Relaxed structures: P213 RhSi(100) on Cm AlGa3N4(010) [wurtzite (11-20)]

5 cells of RhSi(100) on 2 of AlGa3N4(010), with [02-1] along [101]; the film is strained by +4.7% and −1.8% in the plane and −0.6% along its normal. The learned potential PET-MAD placed the film on the substrate, for up to three pairs of terminations. DFT then relaxed up to 6 Å on each side of the interface, with the rest of the substrate held and the rest of the film rigid, and the same atoms of each slab alone.

The interface (24 Al, 72 Ga, 96 N, 50 Rh and 50 Si atoms), relaxed in r2SCAN+rVV10:
292
Lattice="0.0009 10.2742 0 -10.9508 0 0 0 0 43.2" pbc="T T F"
N -10.074 0.645 7.01
N -4.598 0.645 7.01
N -8.195 3.216 7.118
N -2.72 3.216 7.118
N -10.047 5.853 7.052
N -4.572 5.853 7.052
N -8.239 8.364 7.065
N -2.763 8.364 7.065
Ga -9.868 2.449 7.274
Ga -4.393 2.449 7.274
Ga -8.413 5.029 7.259
Ga -2.938 5.029 7.259
Al -9.858 7.612 7.293
Al -4.383 7.612 7.293
Ga -8.393 10.172 7.262
Ga -2.918 10.172 7.262
Ga -5.501 0.002 8.578
Ga -0.025 0.002 8.578
N -7.305 0.691 8.618
N -1.829 0.691 8.618
Al -7.286 2.589 8.61
Al -1.81 2.589 8.61
N -5.515 3.203 8.628
N -0.04 3.203 8.628
Ga -5.489 5.155 8.579
Ga -0.014 5.155 8.579
N -7.301 5.781 8.62
N -1.826 5.781 8.62
Ga -7.281 7.72 8.589
Ga -1.806 7.72 8.589
N -10.914 8.324 8.643
N -5.439 8.324 8.643
Ga -8.213 0.014 10.235
Ga -2.738 0.014 10.235
N -10.051 0.633 10.198
N -4.576 0.633 10.198
Ga -10.031 2.582 10.236
Ga -4.556 2.582 10.236
N -8.167 3.173 10.217
N -2.692 3.173 10.217
Ga -8.22 5.136 10.229
Ga -2.744 5.136 10.229
N -10.042 5.814 10.204
N -4.567 5.814 10.204
Al -10.029 7.716 10.235
Al -4.553 7.716 10.235
N -8.237 8.336 10.211
N -2.762 8.336 10.211
N -7.292 0.689 11.792
N -1.817 0.689 11.792
Al -7.297 2.587 11.792
Al -1.822 2.587 11.792
N -5.51 3.205 11.792
N -0.035 3.205 11.792
Ga -10.941 5.158 11.792
Ga -5.465 5.158 11.792
N -7.299 5.774 11.792
N -1.823 5.774 11.792
Ga -7.298 7.718 11.792
Ga -1.823 7.718 11.792
N -10.909 8.312 11.792
N -5.434 8.312 11.792
Ga -5.475 10.273 11.792
Ga 0.001 10.273 11.792
Ga -8.204 0.021 13.373
Ga -2.728 0.021 13.373
N -10.037 0.637 13.373
N -4.562 0.637 13.373
Ga -10.037 2.581 13.373
Ga -4.561 2.581 13.373
N -8.172 3.175 13.373
N -2.697 3.175 13.373
Ga -8.213 5.136 13.373
Ga -2.737 5.136 13.373
N -10.03 5.827 13.373
N -4.554 5.827 13.373
Al -10.035 7.724 13.373
Al -4.559 7.724 13.373
N -8.247 8.342 13.373
N -2.772 8.342 13.373
N -7.292 0.689 14.954
N -1.817 0.689 14.954
Al -7.297 2.587 14.954
Al -1.822 2.587 14.954
N -5.51 3.205 14.954
N -0.035 3.205 14.954
Ga -10.941 5.158 14.954
Ga -5.465 5.158 14.954
N -7.299 5.774 14.954
N -1.823 5.774 14.954
Ga -7.298 7.718 14.954
Ga -1.823 7.718 14.954
N -10.909 8.312 14.954
N -5.434 8.312 14.954
Ga -5.475 10.273 14.954
Ga 0.001 10.273 14.954
Ga -8.204 0.021 16.534
Ga -2.728 0.021 16.534
N -10.037 0.637 16.534
N -4.562 0.637 16.534
Ga -10.037 2.581 16.534
Ga -4.561 2.581 16.534
N -8.172 3.175 16.534
N -2.697 3.175 16.534
Ga -8.213 5.136 16.534
Ga -2.737 5.136 16.534
N -10.03 5.827 16.534
N -4.554 5.827 16.534
Al -10.035 7.724 16.534
Al -4.559 7.724 16.534
N -8.247 8.342 16.534
N -2.772 8.342 16.534
N -7.292 0.689 18.115
N -1.817 0.689 18.115
Al -7.297 2.587 18.115
Al -1.822 2.587 18.115
N -5.51 3.205 18.115
N -0.035 3.205 18.115
Ga -10.941 5.158 18.115
Ga -5.465 5.158 18.115
N -7.299 5.774 18.115
N -1.823 5.774 18.115
Ga -7.298 7.718 18.115
Ga -1.823 7.718 18.115
N -10.909 8.312 18.115
N -5.434 8.312 18.115
Ga -5.475 10.273 18.115
Ga 0.001 10.273 18.115
Ga -8.188 0.017 19.698
Ga -2.724 0.02 19.702
N -10.025 0.631 19.699
N -4.554 0.634 19.71
Ga -10.025 2.571 19.691
Ga -4.565 2.578 19.699
N -8.172 3.182 19.691
N -2.703 3.178 19.672
Ga -8.218 5.141 19.694
Ga -2.762 5.136 19.665
N -10.032 5.833 19.669
N -4.575 5.824 19.707
Al -10.038 7.733 19.691
Al -4.572 7.728 19.706
N -8.245 8.34 19.702
N -2.781 8.346 19.695
Al -1.804 2.572 21.226
Ga -0.012 5.13 21.202
N -1.839 5.79 21.231
Ga -10.927 0.021 21.302
Ga -5.441 0.013 21.324
N -7.259 0.691 21.258
N -1.799 0.675 21.288
Al -7.289 2.587 21.265
N -5.505 3.2 21.276
N -0.014 3.186 21.269
Ga -5.515 5.151 21.287
N -7.333 5.78 21.287
Ga -7.3 7.72 21.291
Ga -1.843 7.731 21.271
N -10.942 8.339 21.258
N -5.445 8.328 21.287
N -2.715 3.186 22.739
Ga -2.877 5.115 22.697
N -10.031 5.864 22.726
Al -10.045 7.734 22.791
N -8.291 8.365 22.838
Ga -8.142 0.032 22.854
Ga -2.664 0.035 22.91
N -9.977 0.638 22.884
N -4.491 0.636 22.926
Ga -10.01 2.596 22.921
Ga -4.551 2.583 22.89
N -8.156 3.188 22.857
Ga -8.234 5.131 22.876
N -4.646 5.849 22.864
Al -4.623 7.733 22.885
N -2.81 8.357 22.883
Ga -0.144 5.245 24.147
N -7.15 0.694 24.331
Al -7.155 2.533 24.328
Al -1.777 2.673 24.29
N -0.077 3.387 24.335
N -2.021 5.715 24.296
N -1.554 0.761 24.399
N -5.46 3.26 24.435
Ga -1.9 7.656 24.409
N -10.888 8.142 24.447
N -5.612 8.368 24.375
N -7.388 5.805 24.464
Ga -7.543 7.807 24.516
Ga -5.357 0.069 24.591
Ga -5.473 5.197 24.569
Ga -10.641 10.264 24.594
Si -2.839 5.015 25.716
Si -2.229 0.805 26.045
Rh -8.333 0.735 26.145
Rh -3.577 2.766 26.088
Si -8.037 5.596 26.128
Si -10.434 7.204 26.081
Si -5.508 8.082 26.098
Rh -10.292 4.604 26.304
Si -8.536 3.058 26.504
Rh -1.375 8.821 26.459
Rh -4.579 6.062 26.751
Rh -8.315 7.999 26.916
Rh -4.171 10.198 26.95
Rh -6.366 3.895 27.111
Si -6.026 1.42 27.161
Si -1.55 3.498 27.228
Si -3.297 7.874 27.239
Si -10.113 9.802 27.203
Rh -10.592 2 27.362
Rh -1.535 6.067 27.373
Rh -5.819 8.165 28.437
Si -7.647 9.892 28.44
Rh -1.527 0.189 28.541
Si -3.388 1.773 28.529
Rh -7.947 2.068 28.625
Si -9.822 3.865 28.645
Rh -9.972 6.254 28.566
Rh -3.71 4.138 28.655
Si -0.934 7.958 28.663
Si -5.658 5.658 28.755
Si -7.934 7.227 29.325
Si -5.833 3.086 29.408
Si -3.628 9.333 29.437
Rh -5.544 0.551 29.471
Si -10.24 1.049 29.499
Rh -1.237 2.695 29.541
Si -1.531 5.137 29.515
Rh -3.366 6.882 29.489
Rh -9.809 8.889 29.462
Rh -7.749 4.728 29.575
Rh -1.531 8.657 30.842
Rh -8.146 0.397 30.862
Si -1.911 0.8 30.924
Rh -3.82 2.448 30.88
Si -8.447 2.828 30.935
Rh -10.382 4.539 30.861
Si -4.074 4.914 30.921
Rh -5.976 6.604 30.899
Si -10.576 6.963 30.893
Si -6.275 9.011 30.916
Si -5.942 1.455 31.754
Rh -10.566 1.861 31.795
Si -1.561 3.51 31.754
Rh -6.185 3.916 31.795
Si -8.132 5.565 31.754
Rh -1.805 5.97 31.795
Si -3.751 7.62 31.754
Rh -8.375 8.025 31.795
Si -10.322 9.675 31.754
Rh -3.995 10.08 31.795
Rh -1.401 0.047 33.161
Si -3.305 1.713 33.229
Rh -7.971 2.102 33.161
Si -9.875 3.768 33.229
Rh -3.591 4.157 33.161
Si -5.495 5.823 33.229
Rh -10.161 6.212 33.161
Si -1.114 7.878 33.229
Rh -5.78 8.267 33.161
Si -7.685 9.933 33.229
Rh -5.55 0.679 34.014
Rh -1.169 2.734 34.014
Rh -7.739 4.789 34.014
Rh -3.359 6.844 34.014
Rh -9.929 8.899 34.014
Si -10.188 1.054 34.064
Si -5.808 3.108 34.064
Si -1.427 5.163 34.064
Si -7.998 7.218 34.064
Si -3.617 9.273 34.064
Rh -8.102 0.429 35.469
Rh -3.721 2.484 35.469
Rh -10.291 4.539 35.469
Rh -5.911 6.594 35.469
Rh -1.53 8.649 35.469
Si -1.866 0.795 35.635
Si -8.437 2.849 35.635
Si -4.056 4.904 35.635
Si -10.626 6.959 35.635
Si -6.246 9.014 35.635
Rh -10.644 1.8 36.235
Rh -6.264 3.855 36.235
Rh -1.883 5.91 36.235
Rh -8.454 7.965 36.235
Rh -4.073 10.02 36.235
Si -5.924 1.475 36.258
Si -1.543 3.53 36.258
Si -8.113 5.585 36.258
Si -3.733 7.64 36.258
Si -10.303 9.695 36.258

The strained slab of P213 RhSi(100) alone (50 Rh and 50 Si atoms), relaxed in r2SCAN+rVV10:
100
Lattice="0.0009 10.2742 0 -10.9508 0 0 0 0 23.04" pbc="T T F"
Rh -8.049 0.51 6.583
Si -1.93 0.916 6.631
Rh -3.668 2.565 6.583
Si -8.5 2.971 6.631
Rh -10.239 4.62 6.583
Si -4.12 5.026 6.631
Rh -5.858 6.674 6.583
Si -10.69 7.081 6.631
Rh -1.478 8.729 6.583
Si -6.309 9.136 6.631
Si -5.834 1.465 7.221
Si -1.453 3.52 7.221
Si -8.024 5.575 7.221
Si -3.643 7.63 7.221
Si -10.214 9.684 7.221
Rh -10.603 1.844 7.354
Rh -6.223 3.899 7.354
Rh -1.842 5.954 7.354
Rh -8.413 8.009 7.354
Rh -4.032 10.064 7.354
Rh -1.404 0.101 8.812
Si -3.302 1.739 8.79
Rh -7.974 2.155 8.812
Si -9.872 3.794 8.79
Rh -3.594 4.21 8.812
Si -5.492 5.848 8.79
Rh -10.164 6.265 8.812
Si -1.111 7.903 8.79
Rh -5.784 8.32 8.812
Si -7.682 9.958 8.79
Si -10.198 1.097 9.627
Si -5.818 3.152 9.627
Si -1.437 5.207 9.627
Si -8.007 7.262 9.627
Si -3.627 9.316 9.627
Rh -5.534 0.699 9.656
Rh -1.153 2.754 9.656
Rh -7.724 4.809 9.656
Rh -3.343 6.863 9.656
Rh -9.913 8.918 9.656
Rh -8.15 0.435 11.057
Si -1.875 0.839 11.104
Rh -3.77 2.49 11.057
Si -8.445 2.893 11.104
Rh -10.34 4.544 11.057
Si -4.064 4.948 11.104
Rh -5.959 6.599 11.057
Si -10.634 7.003 11.104
Rh -1.579 8.654 11.057
Si -6.254 9.058 11.104
Si -5.944 1.478 11.927
Si -1.563 3.533 11.927
Si -8.134 5.588 11.927
Si -3.753 7.642 11.927
Si -10.323 9.697 11.927
Rh -10.568 1.883 11.968
Rh -6.187 3.938 11.968
Rh -1.807 5.993 11.968
Rh -8.377 8.048 11.968
Rh -3.996 10.103 11.968
Rh -1.403 0.07 13.334
Rh -7.973 2.125 13.334
Rh -3.592 4.18 13.334
Rh -10.163 6.235 13.334
Rh -5.782 8.289 13.334
Si -3.307 1.736 13.402
Si -9.877 3.791 13.402
Si -5.497 5.846 13.402
Si -1.116 7.9 13.402
Si -7.686 9.955 13.402
Rh -5.551 0.702 14.186
Si -10.19 1.076 14.237
Rh -1.171 2.757 14.186
Si -5.81 3.131 14.237
Rh -7.741 4.812 14.186
Si -1.429 5.186 14.237
Rh -3.361 6.867 14.186
Si -8 7.241 14.237
Rh -9.931 8.921 14.186
Si -3.619 9.296 14.237
Rh -8.104 0.452 15.642
Rh -3.723 2.507 15.642
Rh -10.293 4.562 15.642
Rh -5.913 6.617 15.642
Rh -1.532 8.671 15.642
Si -1.868 0.817 15.807
Si -8.439 2.872 15.807
Si -4.058 4.927 15.807
Si -10.628 6.982 15.807
Si -6.248 9.037 15.807
Si -5.926 1.498 16.431
Rh -10.646 1.823 16.407
Si -1.545 3.553 16.431
Rh -6.266 3.878 16.407
Si -8.115 5.608 16.431
Rh -1.885 5.933 16.407
Si -3.735 7.663 16.431
Rh -8.455 7.988 16.407
Si -10.305 9.717 16.431
Rh -4.075 10.043 16.407
